Relaxed point defects in IrAl5Te6Bi6O36 (P321)

Each is one defect in a periodic cell, named by the atoms that it adds and removes. Nearby atoms may have rearranged, and its site needn't be the most stable one. Unless it was free, the lattice is the bulk crystal's, which may come from another functional.

One interstitial Te atom (Al5Bi6IrO36Te7, charge +6), loosely relaxed in r2SCAN:
55
Lattice="-4.4312 -7.6751 0 -8.8625 0 0 0 0 -10.0018" pbc="T T T"
Ir -4.418 -7.644 -9.992
Al -8.861 -5.087 -9.961
Te -5.9 -5.075 -9.991
Te -11.571 -5.043 -9.969
Te -7.421 -2.435 -10
O -1.557 -0.763 -9.059
O -4.458 -5.955 -8.957
O -7.342 -5.916 -8.981
O -8.609 -3.499 -9.007
O -3.108 -3.453 -9.046
O -5.868 -3.427 -8.987
O -7.483 -0.951 -8.853
O -4.301 -1.023 -8.904
O -10.217 -5.63 -8.803
Bi -10.299 -2.583 -7.401
Bi -10.29 -7.636 -7.326
Bi -5.92 -5.102 -6.934
O -12.005 -6.698 -6.081
O -8.618 -6.665 -6.066
O -5.863 -1.919 -6.096
O -3.052 -1.575 -6.058
O -5.883 -7.048 -6.001
O -10.342 -4.428 -6.007
O -7.582 -4.109 -5.983
O -4.191 -4.145 -6.02
O -8.671 -1.632 -6.035
Al -11.775 -5.111 -4.995
Te -8.898 -5.103 -4.961
Al -7.372 -2.519 -4.992
Te -4.368 -2.49 -5.027
Te -8.801 -0.042 -4.995
Al -2.925 -0.002 -4.995
O -7.545 -6.079 -3.979
O -4.189 -6.072 -3.988
O -5.89 -3.148 -4.016
O -7.487 -0.948 -3.953
O -4.228 -0.906 -3.973
O -10.347 -5.792 -3.931
O -8.64 -3.525 -3.886
O -3.163 -3.516 -3.918
O -1.434 -0.596 -3.908
Bi -5.854 -5.071 -3.049
Bi -1.482 -2.549 -2.661
Bi -5.852 -0.014 -2.588
O -3.258 -1.608 -1.187
O -10.21 -4.436 -1.09
O -8.674 -1.635 -1.143
O -5.865 -6.761 -1.021
O -7.342 -4.283 -1.004
O -4.447 -4.248 -1.001
O -5.904 -1.948 -0.996
O -11.816 -6.682 -0.928
O -8.695 -6.679 -0.945
Al -4.404 -2.516 -0.033
Te -3.093 -0.145 -0.019

One interstitial Te atom (Al5Bi6IrO36Te7, charge +4), loosely relaxed in r2SCAN:
55
Lattice="-4.4312 -7.6751 0 -8.8625 0 0 0 0 -10.0018" pbc="T T T"
Ir -8.872 -0.034 -9.956
O -10.221 -5.812 -9.052
O -8.755 -3.642 -9.088
O -7.64 -5.997 -8.976
O -3.116 -3.512 -8.963
O -5.899 -3.274 -8.965
O -4.307 -0.997 -8.95
O -4.183 -6.009 -8.898
O -7.511 -1.106 -8.922
O -1.602 -0.678 -8.896
Te -8.892 -5.107 -7.668
Bi -5.531 -5.107 -7.426
Bi -1.711 -2.289 -7.419
Bi -6.074 -0.385 -7.435
O -5.918 -7.05 -6.091
O -11.997 -6.735 -6.084
O -4.106 -4.145 -6.067
O -5.949 -2.094 -6.077
O -8.69 -1.641 -6.085
O -3.249 -1.521 -6.082
O -8.729 -6.658 -5.976
O -10.29 -4.476 -5.877
O -7.609 -4.253 -5.935
Al -7.382 -7.66 -4.981
Al -7.429 -2.6 -4.959
Te -8.867 -0.027 -5.03
Al -11.796 -5.17 -4.941
Te -4.44 -2.585 -4.943
Te -8.877 -5.136 -4.679
O -4.235 -6.11 -3.978
O -7.576 -1.001 -3.991
O -4.27 -0.961 -3.962
O -1.497 -0.651 -3.993
O -3.149 -3.545 -3.921
O -5.925 -3.239 -3.942
O -7.547 -6.151 -3.827
O -10.394 -5.809 -3.795
O -8.656 -3.497 -3.796
Bi -5.775 -5.14 -2.534
Bi -1.559 -2.462 -2.53
Bi -5.976 -0.154 -2.532
O -8.711 -6.784 -1.164
O -10.374 -4.46 -1.191
O -7.516 -4.204 -1.194
O -4.251 -4.145 -1.087
O -5.87 -1.985 -1.097
O -3.187 -1.64 -1.08
O -5.989 -6.948 -0.991
O -11.9 -6.748 -1.025
O -8.731 -1.734 -1.039
Al -8.873 -5.137 -0.469
Te -2.939 -5.062 -0.075
Te -7.321 -2.658 -0.09
Te -3.054 -0.06 -0.053
Al -4.437 -2.592 -0.014

One interstitial Te atom (Al5Bi6IrO36Te7, charge +5, atomic moments summing to 0.9 μB), loosely relaxed in r2SCAN:
55
Lattice="-4.4312 -7.6751 0 -8.8625 0 0 0 0 -10.0018" pbc="T T T"
Ir -13.274 -7.651 -9.994
Al -8.882 -5.089 -9.969
Te -5.908 -5.057 -9.982
Te -11.615 -5.034 -9.981
Te -7.416 -2.441 -9.999
O -7.496 -6.02 -8.965
O -8.608 -3.494 -8.969
O -3.113 -3.455 -8.992
O -5.88 -3.295 -8.99
O -1.563 -0.741 -8.999
O -4.236 -6.023 -8.904
O -4.31 -0.992 -8.916
O -7.457 -0.93 -8.877
O -10.245 -5.648 -8.839
Bi -10.307 -2.589 -7.453
Bi -10.281 -7.618 -7.353
Bi -5.921 -5.116 -6.98
O -11.992 -6.704 -6.058
O -5.869 -1.912 -6.085
O -3.068 -1.576 -6.075
O -5.879 -7.034 -6.002
O -8.616 -6.672 -6.047
O -10.336 -4.452 -6.021
O -4.217 -4.163 -6.02
O -7.558 -4.124 -5.981
O -8.659 -1.628 -6.047
Al -11.772 -5.117 -4.996
Te -8.896 -5.102 -4.957
Al -7.371 -2.521 -4.992
Te -4.372 -2.493 -5.031
Te -8.797 -0.05 -4.994
Al -2.924 -0.007 -4.996
O -7.524 -6.069 -3.977
O -4.205 -6.069 -3.988
O -5.889 -3.169 -4.011
O -4.212 -0.923 -3.965
O -10.341 -5.777 -3.917
O -8.646 -3.518 -3.898
O -3.154 -3.521 -3.943
O -7.5 -0.958 -3.94
O -1.439 -0.607 -3.93
Bi -5.847 -5.079 -3.005
Bi -1.505 -2.548 -2.636
Bi -5.843 -0.01 -2.538
O -3.229 -1.592 -1.151
O -5.913 -6.96 -1.07
O -10.229 -4.41 -1.076
O -8.707 -1.651 -1.12
O -11.826 -6.664 -0.993
O -8.694 -6.677 -1
O -7.433 -4.212 -0.997
O -4.293 -4.17 -1.019
O -5.91 -1.936 -1.032
Al -4.394 -2.497 -0.024
Te -3.078 -0.101 -0.006

One interstitial Te atom (Al5Bi6IrO36Te7, charge +3, atomic moments summing to 0.8 μB), loosely relaxed in r2SCAN:
55
Lattice="-4.4312 -7.6751 0 -8.8625 0 0 0 0 -10.0018" pbc="T T T"
O -10.305 -5.753 -9.203
O -8.785 -3.636 -9.152
O -7.657 -6.052 -8.951
O -4.25 -5.954 -8.952
O -3.139 -3.476 -8.99
O -5.939 -3.237 -8.955
O -4.351 -0.974 -8.96
O -7.591 -1.101 -8.946
O -1.632 -0.704 -8.93
Te -9.062 -5.504 -7.587
Bi -1.599 -2.374 -7.477
Bi -6.12 -0.447 -7.467
Bi -5.624 -5.05 -7.412
O -5.877 -7.039 -6.079
O -11.945 -6.739 -6.091
O -4.098 -4.179 -6.068
O -8.628 -1.642 -6.088
O -3.144 -1.568 -6.058
O -5.892 -2.11 -6.046
O -10.235 -4.532 -5.876
O -8.627 -6.686 -5.831
O -7.541 -4.261 -5.821
Te -8.818 -0.023 -5.043
Al -11.748 -5.186 -4.943
Al -7.379 -2.606 -4.925
Te -4.375 -2.602 -4.942
Al -2.886 -0.008 -4.933
Te -8.801 -5.118 -4.622
O -4.187 -6.114 -3.986
O -7.521 -0.988 -3.997
O -1.426 -0.636 -3.977
O -3.1 -3.581 -3.93
O -5.864 -3.216 -3.9
O -4.188 -1 -3.924
O -10.342 -5.806 -3.779
O -7.508 -6.156 -3.725
O -8.654 -3.46 -3.749
Bi -5.771 -5.138 -2.545
Bi -1.576 -2.441 -2.516
Bi -5.954 -0.141 -2.518
O -10.424 -4.409 -1.262
O -7.523 -4.219 -1.214
O -11.989 -6.678 -1.122
O -8.752 -6.732 -1.146
O -4.3 -4.072 -1.11
O -5.937 -1.951 -1.068
O -8.733 -1.703 -1.108
O -3.251 -1.601 -1.09
O -6.046 -6.948 -1.035
Al -8.936 -5.066 -0.456
Te -2.991 -5.015 -0.128
Te -7.398 -2.679 -0.086
Te -3.094 -0.026 -0.056
Al -4.49 -2.554 -0.011
Ir -0.054 -0.007 -0.003

O in place of one Al atom (Al4Bi6IrO37Te6, charge -1), loosely relaxed in r2SCAN:
54
Lattice="-4.4312 -7.6751 0 -8.8625 0 0 0 0 -10.0018" pbc="T T T"
Te -7.509 -7.613 -9.871
Al -8.879 -5.078 -9.94
Te -7.315 -2.672 -9.913
O -4.323 -6 -9.002
O -7.392 -0.972 -9.006
O -1.557 -0.832 -9.044
O -7.52 -5.954 -8.908
O -10.313 -5.732 -8.905
O -3.048 -3.559 -8.93
O -8.733 -3.504 -8.912
O -5.993 -3.279 -8.779
O -4.181 -0.713 -8.609
Bi -1.594 -2.654 -7.553
Bi -10.319 -7.606 -7.495
Bi -5.867 -5.061 -7.504
O -5.93 -7.054 -6.019
O -12.048 -6.67 -6.018
O -8.682 -6.717 -6.048
O -10.349 -4.508 -6.031
O -7.573 -4.131 -6
O -4.223 -4.142 -6.04
O -5.905 -1.893 -6.033
O -8.656 -1.604 -6.018
O -3.13 -1.595 -6.033
Te -8.858 -5.122 -4.993
Al -2.982 -5.117 -4.98
Al -7.371 -2.526 -4.985
Te -4.432 -2.54 -4.996
Al -2.949 -0.008 -4.995
Te -0.012 -0.01 -4.987
O -3.104 -3.511 -3.96
O -7.62 -6.105 -3.926
O -4.257 -6.083 -3.909
O -10.365 -5.725 -3.917
O -8.716 -3.498 -3.901
O -5.904 -3.206 -3.949
O -7.544 -0.939 -3.915
O -4.23 -0.95 -3.948
O -1.481 -0.663 -3.916
Bi -10.298 -7.576 -2.554
Bi -5.847 -5.125 -2.461
Bi -10.32 -2.639 -2.549
O -4.081 -4.506 -1.389
O -5.847 -2.034 -1.27
O -3.521 -1.485 -1.196
O -6.047 -7.065 -1.087
O -8.59 -1.777 -1.108
O -11.744 -6.822 -0.966
O -8.766 -6.658 -0.953
O -10.264 -4.443 -1.049
O -7.523 -4.228 -0.985
O -4.537 -2.245 -0.558
Ir -8.857 -0.065 -0.056
Te -2.934 -5.067 -0.026

O in place of one Al atom (Al4Bi6IrO37Te6, charge -3), loosely relaxed in r2SCAN:
54
Lattice="-4.4312 -7.6751 0 -8.8625 0 0 0 0 -10.0018" pbc="T T T"
Te -2.9 -5.014 -9.989
Te -3.015 -0.028 -9.993
Ir -13.265 -7.672 -9.941
Al -8.844 -5.14 -9.915
Te -7.342 -2.656 -9.772
O -7.57 -6.061 -8.871
O -4.276 -5.919 -8.938
O -10.297 -5.756 -8.894
O -2.978 -3.52 -8.878
O -1.55 -0.762 -8.922
O -8.753 -3.567 -8.842
O -7.459 -0.982 -8.816
O -4.254 -0.826 -8.843
O -6.067 -3.302 -8.592
Bi -10.195 -7.621 -7.528
Bi -5.953 -5.153 -7.485
Bi -1.544 -2.646 -7.511
O -7.622 -4.156 -6.092
O -4.138 -4.154 -6.138
O -5.884 -1.861 -6.072
O -3.107 -1.567 -6.063
O -5.897 -7.092 -5.979
O -12.009 -6.708 -6.017
O -8.617 -6.724 -6.023
O -10.325 -4.535 -5.997
O -8.647 -1.601 -5.999
Te -4.402 -2.574 -5.085
Al -11.806 -5.143 -4.979
Al -7.375 -2.568 -5.041
Te -8.829 -5.135 -4.939
Te -8.832 -0.008 -4.946
Al -2.914 -0.008 -4.947
O -5.895 -3.375 -4.217
O -3.134 -3.517 -3.977
O -4.235 -0.98 -3.99
O -7.552 -6.107 -3.908
O -4.221 -6.069 -3.906
O -10.327 -5.797 -3.9
O -8.613 -3.533 -3.916
O -7.512 -0.972 -3.916
O -1.45 -0.668 -3.88
Bi -5.821 -0.096 -2.498
Bi -5.81 -4.849 -2.369
Bi -1.552 -2.532 -2.384
O -5.924 -2.433 -2.158
O -4.042 -4.261 -1.26
O -3.057 -1.402 -1.273
O -5.945 -6.844 -0.952
O -11.781 -6.746 -0.957
O -8.71 -6.667 -1.002
O -10.223 -4.429 -0.991
O -7.486 -4.214 -0.87
O -8.676 -1.757 -0.945
O -5.841 -1.9 -0.781

O in place of one Al atom (Al4Bi6IrO37Te6, charge -5), loosely relaxed in r2SCAN:
54
Lattice="-4.4312 -7.6751 0 -8.8625 0 0 0 0 -10.0018" pbc="T T T"
Te -2.921 -5.03 -9.974
Ir -4.448 -7.666 -9.933
Al -8.865 -5.105 -9.947
O -5.842 -3.209 -9.052
O -3.14 -3.421 -8.965
O -7.419 -1.01 -8.973
O -4.358 -0.966 -9.026
O -1.624 -0.824 -9.01
O -7.676 -6.108 -8.855
O -4.266 -5.927 -8.88
O -8.604 -3.552 -8.885
O -10.343 -5.655 -8.834
Bi -5.985 -5.114 -7.481
Bi -10.321 -7.571 -7.364
Bi -1.505 -2.556 -7.401
O -5.735 -7.059 -6.654
O -3.283 -1.769 -6.343
O -8.817 -6.57 -6.179
O -8.602 -1.643 -6.174
O -4.29 -4.245 -6.056
O -7.61 -4.132 -6.085
O -5.956 -1.945 -6.119
O -11.878 -6.645 -6.026
O -10.369 -4.369 -5.982
Te -4.614 -7.638 -5.17
Te -4.437 -2.541 -5.087
Te -8.84 -5.125 -4.988
Al -2.947 -5.085 -4.963
Al -7.399 -2.556 -5.025
O -1.862 -1.088 -4.275
O -5.921 -3.341 -4.084
O -8.71 -3.457 -3.995
O -3.131 -3.443 -4.016
O -7.521 -5.915 -3.945
O -10.318 -5.73 -3.929
O -7.465 -1.101 -3.926
O -4.49 -1.068 -3.933
O -4.101 -5.808 -3.781
O -1.515 -0.319 -2.996
Bi -5.838 -5.195 -2.692
Bi -5.998 -0.148 -2.699
Bi -1.55 -2.497 -2.571
O -5.925 -1.986 -1.178
O -4.173 -4.104 -1.096
O -3.225 -1.564 -1.122
O -11.88 -6.683 -0.952
O -8.746 -6.665 -1.014
O -10.291 -4.437 -0.97
O -7.603 -4.203 -1.035
O -8.732 -1.695 -1.027
O -5.999 -6.799 -0.862
Al -4.442 -2.538 -0.078
Te -7.497 -7.658 -0.006
Te -7.358 -2.624 -0.028

O in place of one Al atom (Al4Bi6IrO37Te6, charge -4, atomic moments summing to 0.9 μB), loosely relaxed in r2SCAN:
54
Lattice="-4.4312 -7.6751 0 -8.8625 0 0 0 0 -10.0018" pbc="T T T"
Te -2.904 -5.008 -9.984
Te -3.035 -0.049 -9.982
Ir -4.428 -7.643 -9.935
Al -8.839 -5.141 -9.916
Te -7.26 -2.638 -9.799
O -7.597 -6.09 -8.866
O -4.255 -5.907 -8.895
O -10.306 -5.762 -8.899
O -2.962 -3.508 -8.877
O -1.559 -0.743 -8.901
O -8.727 -3.593 -8.839
O -7.485 -0.893 -8.752
O -4.264 -0.853 -8.827
O -6.005 -3.311 -8.563
Bi -10.238 -7.617 -7.552
Bi -5.958 -5.16 -7.494
Bi -10.344 -2.664 -7.548
O -4.167 -4.171 -6.154
O -7.631 -4.154 -6.1
O -5.899 -1.856 -6.07
O -3.11 -1.583 -6.06
O -5.9 -7.105 -5.969
O -12.01 -6.718 -6.019
O -8.603 -6.718 -6.009
O -10.328 -4.537 -6.018
O -8.652 -1.606 -6.002
Te -4.414 -2.582 -5.088
Al -11.813 -5.144 -4.986
Al -7.376 -2.573 -5.047
Te -8.833 -5.134 -4.943
Te -8.838 -0.015 -4.94
Al -2.922 -0.021 -4.944
O -5.914 -3.392 -4.231
O -3.164 -3.537 -4.004
O -4.243 -0.985 -3.99
O -7.554 -6.105 -3.898
O -4.213 -6.087 -3.909
O -10.331 -5.774 -3.914
O -8.61 -3.53 -3.927
O -7.528 -0.994 -3.925
O -1.456 -0.669 -3.876
Bi -5.828 -0.118 -2.445
Bi -5.84 -4.855 -2.341
Bi -1.511 -2.504 -2.344
O -5.871 -2.433 -2.154
O -3.032 -1.407 -1.268
O -4.06 -4.258 -1.23
O -5.975 -6.842 -0.952
O -11.804 -6.734 -0.959
O -8.74 -6.701 -0.993
O -10.226 -4.437 -0.985
O -8.812 -1.649 -1.04
O -7.495 -4.316 -0.908
O -5.603 -1.78 -0.831

O in place of one Ir atom (Al5Bi6O37Te6, charge +1), loosely relaxed in r2SCAN:
54
Lattice="-4.4312 -7.6751 0 -8.8625 0 0 0 0 -10.0018" pbc="T T T"
Al -4.439 -2.559 -9.982
Te -2.926 -0.014 -9.985
O -7.539 -6.056 -8.954
O -10.337 -5.79 -8.969
O -8.715 -3.51 -8.956
O -4.286 -6.066 -8.931
O -3.17 -3.559 -8.918
O -5.94 -3.166 -8.93
O -4.2 -0.979 -8.909
O -7.565 -0.94 -8.908
O -1.472 -0.681 -8.895
Bi -10.318 -7.658 -7.48
Bi -5.942 -5.084 -7.473
Bi -10.342 -2.586 -7.48
O -5.915 -7.016 -6.052
O -11.989 -6.713 -6.062
O -8.676 -6.728 -6.059
O -10.341 -4.47 -6.071
O -7.55 -4.158 -6.065
O -8.689 -1.615 -6.056
O -4.26 -4.169 -6.035
O -5.909 -1.914 -6.048
O -3.122 -1.603 -6.037
Al -7.374 -7.674 -5
Te -4.431 -7.671 -5.005
Al -11.819 -5.124 -5.003
Te -8.862 -5.118 -5.005
Al -7.387 -2.55 -5.007
Te -4.429 -2.556 -4.999
O -7.559 -6.075 -3.958
O -4.256 -6.062 -3.955
O -10.347 -5.761 -3.964
O -8.683 -3.508 -3.973
O -7.545 -0.953 -3.964
O -3.125 -3.519 -3.947
O -5.918 -3.195 -3.938
O -4.25 -0.946 -3.946
O -1.482 -0.652 -3.949
Bi -5.9 -5.069 -2.533
Bi -1.489 -2.573 -2.52
Bi -5.871 -0.026 -2.526
O -5.888 -7.025 -1.085
O -11.975 -6.714 -1.118
O -8.632 -6.723 -1.06
O -10.342 -4.511 -1.084
O -7.586 -4.133 -1.067
O -8.709 -1.629 -1.119
O -4.272 -4.157 -1.042
O -5.902 -1.883 -1.033
O -3.113 -1.622 -1.038
O -4.439 -7.628 -0.008
Te -11.818 -5.129 -0.013
Al -8.856 -5.119 -0.013
Te -7.414 -2.528 -0.006

O in place of one Ir atom (Al5Bi6O37Te6, charge -1), loosely relaxed in r2SCAN:
54
Lattice="-4.4312 -7.6751 0 -8.8625 0 0 0 0 -10.0018" pbc="T T T"
Al -8.901 -5.16 -9.998
Te -2.974 -5.02 -9.776
O -7.491 -0.867 -9.223
O -8.711 -3.462 -9.075
O -5.989 -3.127 -9.002
O -4.369 -0.909 -8.998
O -7.615 -6.072 -8.947
O -3.101 -3.3 -8.946
O -10.286 -5.643 -8.803
O -1.653 -0.67 -8.823
O -4.118 -5.748 -8.519
Bi -1.47 -2.443 -7.572
Bi -10.251 -7.595 -7.454
Bi -5.943 -5.101 -7.523
O -8.682 -6.728 -6.054
O -4.284 -4.189 -6.068
O -5.903 -1.894 -6.097
O -8.642 -1.567 -6.091
O -3.148 -1.587 -6.052
O -5.898 -7.004 -6.042
O -11.963 -6.707 -6.014
O -10.371 -4.505 -6.017
O -7.623 -4.126 -6.038
Te -8.89 -5.09 -4.975
Al -2.966 -5.127 -4.994
Te -4.459 -2.587 -5.031
Al -7.398 -2.549 -5.009
Te -8.839 -0.001 -5.003
Al -2.933 -0.001 -5.007
O -7.574 -6.088 -3.958
O -3.19 -3.549 -3.97
O -5.944 -3.169 -3.989
O -7.533 -0.967 -3.985
O -4.245 -0.955 -3.952
O -1.474 -0.667 -3.975
O -4.215 -6.112 -3.913
O -10.338 -5.778 -3.905
O -8.716 -3.492 -3.935
Bi -5.814 -0.081 -2.557
Bi -1.523 -2.571 -2.478
Bi -5.907 -5.232 -2.436
O -8.576 -1.938 -1.467
O -6.085 -7.018 -1.204
O -5.863 -2.028 -1.197
O -7.529 -4.364 -1.055
O -3.199 -1.599 -1.062
O -8.803 -6.76 -1.005
O -10.414 -4.535 -0.998
O -4.29 -4.218 -0.913
O -11.906 -6.795 -0.786
Te -7.411 -2.647 -0.221
O -12.748 -7.669 -0.02
Te -7.378 -7.674 -0.005
Al -4.475 -2.509 -0.004

O in place of one Ir atom (Al5Bi6O37Te6, charge -3), loosely relaxed in r2SCAN:
54
Lattice="-4.4312 -7.6751 0 -8.8625 0 0 0 0 -10.0018" pbc="T T T"
Te -11.756 -5.171 -9.967
Al -8.82 -5.145 -9.996
Te -7.39 -2.571 -9.988
Al -4.439 -2.644 -9.976
Te -3.028 -0.117 -9.919
O -7.559 -6.132 -8.962
O -3.058 -3.466 -8.966
O -5.862 -3.375 -9.008
O -10.234 -5.722 -8.913
O -8.646 -3.578 -8.934
O -4.401 -1.029 -8.929
O -7.449 -1.154 -8.774
O -1.669 -0.717 -8.79
O -3.98 -5.951 -8.638
Bi -5.778 -5.218 -7.62
Bi -10.304 -2.546 -7.569
Bi -6.036 -0.005 -7.56
O -4.247 -4.176 -6.071
O -5.89 -1.895 -6.101
O -3.098 -1.601 -6.103
O -5.883 -7.027 -6.028
O -11.989 -6.71 -5.995
O -8.647 -6.718 -6.043
O -10.34 -4.502 -6.011
O -7.559 -4.139 -6.024
O -8.649 -1.586 -6.045
Al -7.364 -7.669 -5.011
Al -11.804 -5.117 -4.968
Te -8.839 -5.124 -4.985
Al -7.373 -2.548 -5.014
Te -4.402 -2.542 -5.041
Te -8.854 -0.005 -4.964
O -3.152 -3.533 -3.968
O -5.895 -3.095 -3.98
O -4.183 -0.957 -3.994
O -1.474 -0.665 -3.967
O -7.554 -6.092 -3.923
O -4.226 -6.078 -3.914
O -10.325 -5.76 -3.901
O -8.66 -3.514 -3.915
O -7.562 -0.971 -3.937
Bi -5.864 -5.008 -2.464
Bi -10.339 -7.674 -2.42
Bi -10.261 -2.536 -2.375
O -6.214 -7.411 -1.355
O -8.613 -1.773 -1.159
O -11.702 -6.661 -1.089
O -8.774 -6.783 -0.973
O -10.259 -4.392 -0.989
O -7.53 -4.243 -1.018
O -4.166 -4.167 -1.046
O -5.881 -1.992 -1.042
O -3.218 -1.691 -1.013
O -5.411 -6.295 -0.79

O in place of one Ir atom (Al5Bi6O37Te6, charge -5), loosely relaxed in r2SCAN:
54
Lattice="-4.4312 -7.6751 0 -8.8625 0 0 0 0 -10.0018" pbc="T T T"
Al -8.884 -5.151 -9.971
O -7.352 -0.383 -9.263
O -3 -3.43 -9.069
O -7.575 -6.116 -8.967
O -10.384 -5.815 -8.99
O -4.288 -0.955 -9.036
O -1.561 -0.752 -9.005
O -4.281 -5.812 -8.89
O -5.711 -3.206 -8.908
O -8.842 -3.767 -8.809
O -7.891 -1.069 -7.994
Bi -5.858 -4.959 -7.684
Bi -10.197 -2.526 -7.693
Bi -5.965 -0.026 -7.572
O -5.921 -7.073 -6.052
O -12.002 -6.704 -6.055
O -4.265 -4.154 -6.121
O -5.951 -1.938 -6.063
O -3.192 -1.571 -6.073
O -8.653 -6.7 -6.015
O -10.354 -4.494 -6.036
O -7.597 -4.119 -5.991
O -8.766 -1.69 -5.877
Te -4.454 -7.672 -5.003
Te -8.874 -5.115 -4.984
Al -2.977 -5.122 -5.034
Al -7.4 -2.557 -4.95
Te -4.454 -2.549 -5.035
Al -2.958 -0.007 -5.002
O -4.275 -6.061 -3.995
O -3.203 -3.564 -4.016
O -5.929 -3.166 -3.961
O -4.239 -0.965 -3.954
O -7.522 -0.908 -3.985
O -7.578 -6.086 -3.912
O -10.366 -5.744 -3.937
O -8.664 -3.551 -3.867
O -1.501 -0.623 -3.924
Bi -1.487 -2.563 -2.489
Bi -10.388 -7.669 -2.407
Bi -5.971 -5.133 -2.386
O -8.623 -1.739 -1.58
O -11.932 -6.515 -1.309
O -6.098 -6.968 -1.247
O -5.822 -1.958 -1.172
O -4.235 -4.107 -1.099
O -3.154 -1.593 -1.123
O -8.79 -6.749 -1.014
O -10.284 -4.417 -1.033
O -7.556 -4.293 -1.018
Te -7.501 -2.429 -0.144
Te -2.972 -5.133 -0.045
Al -4.42 -2.549 -0.03
Te -2.913 -0.013 -0.044

O in place of one Ir atom (Al5Bi6O37Te6, charge -2, atomic moments summing to 0.9 μB), loosely relaxed in r2SCAN:
54
Lattice="-4.4312 -7.6751 0 -8.8625 0 0 0 0 -10.0018" pbc="T T T"
Al -8.883 -5.145 -9.991
Te -3.019 -5.055 -9.809
O -7.537 -0.899 -9.185
O -8.678 -3.47 -9.042
O -3.134 -3.314 -8.95
O -5.968 -3.094 -8.987
O -4.363 -0.886 -8.993
O -7.578 -6.07 -8.943
O -10.224 -5.647 -8.773
O -1.657 -0.697 -8.822
O -4.162 -5.783 -8.475
Bi -1.494 -2.469 -7.581
Bi -10.255 -7.543 -7.5
Bi -5.944 -5.092 -7.513
O -5.904 -6.985 -6.061
O -8.693 -6.721 -6.066
O -4.282 -4.185 -6.064
O -5.907 -1.91 -6.087
O -8.655 -1.568 -6.087
O -3.144 -1.592 -6.07
O -11.967 -6.701 -6.013
O -10.38 -4.502 -6.014
O -7.645 -4.113 -6.02
Te -13.28 -7.669 -5.007
Al -7.367 -7.673 -5.014
Te -8.899 -5.09 -4.968
Al -2.973 -5.123 -4.993
Te -4.46 -2.58 -5.027
Al -7.4 -2.543 -5.002
O -7.599 -6.092 -3.967
O -3.196 -3.555 -3.97
O -5.944 -3.165 -3.97
O -7.537 -0.96 -3.985
O -4.232 -0.964 -3.969
O -1.476 -0.638 -3.996
O -4.21 -6.102 -3.921
O -10.357 -5.758 -3.904
O -8.719 -3.494 -3.919
Bi -5.837 -0.081 -2.533
Bi -5.873 -5.198 -2.416
Bi -10.362 -2.645 -2.426
O -8.543 -1.981 -1.479
O -6.069 -7.003 -1.19
O -5.875 -1.958 -1.165
O -3.196 -1.586 -1.052
O -8.791 -6.746 -0.996
O -10.272 -4.435 -1.036
O -7.462 -4.364 -1.015
O -4.381 -4.124 -0.98
O -11.945 -7.038 -0.944
Te -7.396 -2.644 -0.191
Te -7.364 -7.665 -0.006
Al -4.475 -2.488 -0.005
O -8.355 -0.065 -0.042

O in place of one Ir atom (Al5Bi6O37Te6, charge -4, atomic moments summing to 0.9 μB), loosely relaxed in r2SCAN:
54
Lattice="-4.4312 -7.6751 0 -8.8625 0 0 0 0 -10.0018" pbc="T T T"
O -7.463 -0.609 -9.246
O -3.021 -3.415 -9.06
O -7.599 -6.059 -8.983
O -10.352 -5.775 -8.995
O -8.784 -3.602 -8.993
O -5.788 -3.231 -8.962
O -4.331 -0.936 -9.042
O -1.622 -0.656 -8.899
O -4.222 -5.847 -8.849
O -7.96 -1.122 -7.91
Bi -5.843 -5.041 -7.662
Bi -10.179 -2.43 -7.672
Bi -5.998 -0.02 -7.544
O -10.35 -4.494 -6.054
O -4.267 -4.158 -6.117
O -5.939 -1.909 -6.068
O -3.156 -1.581 -6.08
O -5.906 -7.061 -6.047
O -11.998 -6.714 -6.038
O -8.671 -6.716 -6.04
O -7.6 -4.116 -6.03
O -8.79 -1.691 -5.843
Te -4.45 -7.672 -4.976
Te -8.872 -5.112 -5.007
Al -2.963 -5.113 -5.039
Te -4.442 -2.549 -5.038
Al -2.959 -0.005 -5.009
Al -7.397 -2.565 -4.95
O -4.246 -6.057 -3.977
O -3.183 -3.557 -4.014
O -5.92 -3.181 -3.981
O -4.231 -0.966 -3.966
O -7.533 -0.923 -3.956
O -7.575 -6.084 -3.945
O -10.359 -5.745 -3.946
O -8.66 -3.556 -3.882
O -1.502 -0.585 -3.9
Bi -1.488 -2.558 -2.484
Bi -10.392 -7.627 -2.433
Bi -5.919 -5.188 -2.431
O -8.634 -1.785 -1.452
O -11.921 -6.54 -1.258
O -6.086 -6.974 -1.212
O -5.823 -1.951 -1.178
O -10.3 -4.414 -1.067
O -7.531 -4.293 -1.073
O -4.247 -4.117 -1.091
O -3.136 -1.589 -1.094
O -8.782 -6.731 -1.039
Te -7.432 -2.53 -0.172
Te -7.368 -7.663 -0.032
Al -8.888 -5.138 -0.026
Te -2.968 -5.115 -0.036
Al -4.411 -2.54 -0.033
